Relaxed surfaces of Cu2HgSiSe4 (Pmn21)

Miller indices refer to the conventional cell with roughly a = 8.1 Å, b = 6.9 Å, c = 6.7 Å. A slab's termination, or an adsorbate's site, needn't be the most stable one. Unless it was free, the lattice is the bulk crystal's, which may come from another functional.

A (010) slab with H added as an adsorbate (8 Cu, 1 H, 4 Hg, 16 Se and 4 Si atoms), relaxed in RPBE with the first 24 atoms held:
33
Lattice="6.7364 0 0 0 8.2461 0 0 0 25.8959" pbc="T T F"
Se 0.945 2.295 5.782
Se 0.945 5.951 5.782
Se 4.511 4.123 6.507
Cu 3.175 2.134 6.602
Cu 3.175 6.112 6.602
Si 0.111 4.123 6.954
Hg 0.175 0 7.068
Se 4.093 0 7.268
Hg 3.361 4.123 9.089
Se 0.616 4.123 9.253
Si 3.429 0 9.513
Se 1.085 0 9.674
Cu 0.018 2.063 10.486
Cu 0.018 6.183 10.486
Se 4.281 1.894 10.589
Se 4.281 6.353 10.589
Se 0.912 2.23 12.806
Se 0.912 6.017 12.806
Cu 3.386 2.06 12.91
Cu 3.386 6.186 12.91
Se 4.453 4.123 13.721
Si 0.06 4.123 13.883
Se 3.984 0 14.143
Hg 6.729 0 14.307
Se 0.725 4.179 16.139
Hg 3.327 4.791 16.064
Si 3.579 8.224 16.444
Cu 0.247 1.81 16.622
Cu 0.101 6.538 16.685
Se 4.605 2.002 17.211
Se 1.514 0.031 17.482
Se 4.623 6.513 17.609
H 4.537 1.6 18.644

A (010) slab with H added as an adsorbate (8 Cu, 1 H, 4 Hg, 16 Se and 4 Si atoms), relaxed in RPBE with the first 24 atoms held:
33
Lattice="6.7364 0 0 0 8.2461 0 0 0 25.8959" pbc="T T F"
Se 0.945 2.295 5.782
Se 0.945 5.951 5.782
Se 4.511 4.123 6.507
Cu 3.175 2.134 6.602
Cu 3.175 6.112 6.602
Si 0.111 4.123 6.954
Hg 0.175 0 7.068
Se 4.093 0 7.268
Hg 3.361 4.123 9.089
Se 0.616 4.123 9.253
Si 3.429 0 9.513
Se 1.085 0 9.674
Cu 0.018 2.063 10.486
Cu 0.018 6.183 10.486
Se 4.281 1.894 10.589
Se 4.281 6.353 10.589
Se 0.912 2.23 12.806
Se 0.912 6.017 12.806
Cu 3.386 2.06 12.91
Cu 3.386 6.186 12.91
Se 4.453 4.123 13.721
Si 0.06 4.123 13.883
Se 3.984 0 14.143
Hg 6.729 0 14.307
Se 0.77 4.187 16.107
Hg 3.579 4.281 16.263
Cu 0.722 1.848 16.354
Si 3.564 8.151 16.463
Cu 6.728 6.484 16.723
H 5.717 1.861 17.082
Se 1.456 8.182 17.451
Se 4.539 6.4 17.627
Se 4.294 1.822 17.666

A (010) slab with H added as an adsorbate (8 Cu, 1 H, 4 Hg, 16 Se and 4 Si atoms, net moment 0.3 μB), relaxed in RPBE with the first 24 atoms held:
33
Lattice="6.7364 0 0 0 8.2461 0 0 0 25.8959" pbc="T T F"
Se 0.945 2.295 5.782
Se 0.945 5.951 5.782
Se 4.511 4.123 6.507
Cu 3.175 2.134 6.602
Cu 3.175 6.112 6.602
Si 0.111 4.123 6.954
Hg 0.175 0 7.068
Se 4.093 0 7.268
Hg 3.361 4.123 9.089
Se 0.616 4.123 9.253
Si 3.429 0 9.513
Se 1.085 0 9.674
Cu 0.018 2.063 10.486
Cu 0.018 6.183 10.486
Se 4.281 1.894 10.589
Se 4.281 6.353 10.589
Se 0.912 2.23 12.806
Se 0.912 6.017 12.806
Cu 3.386 2.06 12.91
Cu 3.386 6.186 12.91
Se 4.453 4.123 13.721
Si 0.06 4.123 13.883
Se 3.984 0 14.143
Hg 6.729 0 14.307
H 0.988 1.047 15.432
Se 0.831 4.025 16.114
Hg 3.662 3.967 16.364
Si 3.686 8.135 16.552
Cu 0.162 1.606 16.675
Cu 0.225 6.257 16.922
Se 4.636 6.267 17.541
Se 4.666 1.735 17.605
Se 1.59 8.069 17.613

A (010) slab with H added as an adsorbate (8 Cu, 1 H, 4 Hg, 16 Se and 4 Si atoms, net moment 1 μB), relaxed in RPBE with the first 24 atoms held:
33
Lattice="6.7364 0 0 0 8.2461 0 0 0 25.8959" pbc="T T F"
Se 0.945 2.295 5.782
Se 0.945 5.951 5.782
Se 4.511 4.123 6.507
Cu 3.175 2.134 6.602
Cu 3.175 6.112 6.602
Si 0.111 4.123 6.954
Hg 0.175 0 7.068
Se 4.093 0 7.268
Hg 3.361 4.123 9.089
Se 0.616 4.123 9.253
Si 3.429 0 9.513
Se 1.085 0 9.674
Cu 0.018 2.063 10.486
Cu 0.018 6.183 10.486
Se 4.281 1.894 10.589
Se 4.281 6.353 10.589
Se 0.912 2.23 12.806
Se 0.912 6.017 12.806
Cu 3.386 2.06 12.91
Cu 3.386 6.186 12.91
Se 4.453 4.123 13.721
Si 0.06 4.123 13.883
Se 3.984 0 14.143
Hg 6.729 0 14.307
Se 0.727 4.171 16.129
Hg 3.546 4.102 16.329
Si 3.462 0 16.442
Se 1.109 0.065 16.82
Cu 6.535 6.303 16.788
Cu 6.627 2.18 17.365
Se 4.291 6.411 17.603
Se 4.235 1.818 17.67
H 0.148 2.872 18.711

A (010) slab (8 Cu, 4 Hg, 16 Se and 4 Si atoms), relaxed in RPBE with the first 24 atoms held:
32
Lattice="6.7364 0 0 0 8.2461 0 0 0 25.8959" pbc="T T F"
Se 0.945 2.295 5.782
Se 0.945 5.951 5.782
Se 4.511 4.123 6.507
Cu 3.175 2.134 6.602
Cu 3.175 6.112 6.602
Si 0.111 4.123 6.954
Hg 0.175 0 7.068
Se 4.093 0 7.268
Hg 3.361 4.123 9.089
Se 0.616 4.123 9.253
Si 3.429 0 9.513
Se 1.085 0 9.674
Cu 0.018 2.063 10.486
Cu 0.018 6.183 10.486
Se 4.281 1.894 10.589
Se 4.281 6.353 10.589
Se 0.912 2.23 12.806
Se 0.912 6.017 12.806
Cu 3.386 2.06 12.91
Cu 3.386 6.186 12.91
Se 4.453 4.123 13.721
Si 0.06 4.123 13.883
Se 3.984 0 14.143
Hg 6.729 0 14.307
Se 0.714 4.109 16.13
Hg 3.519 4.12 16.308
Si 3.481 8.238 16.444
Cu 6.531 1.97 16.794
Cu 6.537 6.244 16.79
Se 1.141 8.234 16.887
Se 4.302 1.83 17.609
Se 4.306 6.399 17.608
